Relaxed point defects in ZnTi6N4 (Cmcm)

Each is one defect in a periodic cell, named by the atoms that it adds and removes. Nearby atoms may have rearranged, and its site needn't be the most stable one. Unless it was free, the lattice is the bulk crystal's, which may come from another functional.

One interstitial Si atom (N40SiTi60Zn10), relaxed in r2SCAN with the lattice free:
111
Lattice="7.6523 -5.1228 -0.0175 7.6523 5.1228 0.0175 0 0.0545 15.9809" pbc="T T T"
Ti 2.995 0.05 0.03
Ti 6.062 0.05 0.03
Ti 9.111 -0.002 0.017
Ti 12.181 0.022 0.019
Ti 15.251 -0.002 0.017
N 9.116 -3.677 0.636
N 4.529 1.459 0.648
N 6.068 -3.69 0.66
N 7.593 1.446 0.654
N 10.641 1.433 0.677
Ti 4.529 -2.205 1.257
Ti 7.6 -2.232 1.296
Ti 10.651 -2.232 1.267
Ti 6.059 2.891 1.285
Ti 9.109 2.891 1.313
N 2.997 -0.9 1.938
N 6.06 -0.9 1.938
N 9.123 -0.91 1.945
N 12.181 -0.912 1.937
N 7.586 4.213 1.962
Ti 1.467 0.396 2.364
Ti 4.529 0.405 2.365
Ti 7.59 0.396 2.364
Ti 10.65 0.391 2.37
Ti 13.712 0.391 2.37
Zn 7.589 -3.437 3.975
Ti 2.999 -1.403 3.982
Ti 6.058 -1.403 3.982
Ti 9.117 -1.409 3.984
Ti 12.181 -1.416 3.97
Zn 2.996 1.681 3.994
Zn 6.061 1.681 3.994
Zn 9.121 1.686 3.992
Zn 12.181 1.688 3.997
Ti 7.592 3.714 4.001
Ti 1.471 0.385 5.615
Ti 4.529 0.385 5.618
Ti 7.587 0.385 5.615
Ti 10.647 0.382 5.607
Ti 13.715 0.382 5.607
N 2.999 -0.916 6.033
N 6.058 -0.916 6.033
N 9.118 -0.921 6.022
N 12.181 -0.926 6.003
N 7.591 4.202 6.04
Ti 10.648 -2.255 6.678
Ti 4.529 -2.242 6.693
Ti 7.587 -2.245 6.678
Ti 6.061 2.868 6.695
Ti 9.123 2.878 6.695
N 6.058 -3.699 7.306
N 9.119 -3.693 7.309
N 4.529 1.429 7.336
N 7.59 1.429 7.327
N 10.652 1.424 7.323
Ti 9.122 0.011 7.936
Ti 12.181 -0.015 7.936
Ti 15.24 0.011 7.936
Ti 3.006 0.012 7.958
Ti 6.051 0.012 7.958
N 10.646 -1.425 8.538
N 4.529 -1.41 8.597
N 7.586 -1.404 8.565
N 6.063 3.698 8.556
N 9.123 3.718 8.583
Ti 6.068 -2.858 9.187
Ti 9.11 -2.847 9.185
Ti 4.529 2.273 9.226
Ti 7.599 2.276 9.202
Ti 10.641 2.265 9.205
N 12.181 0.896 9.755
N 7.577 -4.173 9.855
N 9.133 0.95 9.873
N 2.998 0.964 9.886
N 6.059 0.964 9.886
Ti 4.529 -0.353 10.322
Ti 10.627 -0.434 10.269
Ti 13.735 -0.434 10.269
Ti 1.455 -0.326 10.255
Ti 7.602 -0.326 10.255
Ti 12.181 1.065 11.726
Ti 7.573 -3.729 11.927
Zn 2.814 -1.576 11.871
Zn 6.243 -1.576 11.871
Ti 9.136 1.394 11.945
Ti 2.969 1.511 11.942
Ti 6.088 1.511 11.942
Zn 9.023 -1.611 11.977
Si 12.181 -1.604 11.966
Zn 7.686 3.511 11.994
Zn 4.529 -2.294 13.126
Ti 10.658 -0.353 13.631
Ti 13.704 -0.353 13.631
Ti 1.457 -0.272 13.653
Ti 7.6 -0.272 13.653
Ti 4.529 -0.067 13.687
N 7.584 -4.125 14.039
N 9.125 0.998 14.056
N 12.181 0.987 14.076
N 2.947 1.071 14.068
N 6.111 1.071 14.068
Ti 9.112 -2.783 14.732
Ti 7.597 2.34 14.75
Ti 4.529 2.379 14.73
Ti 6.187 -2.815 14.821
Ti 10.523 2.308 14.838
N 4.529 -1.274 15.392
N 7.585 -1.332 15.372
N 10.644 -1.334 15.372
N 6.065 3.788 15.389
N 9.125 3.791 15.39
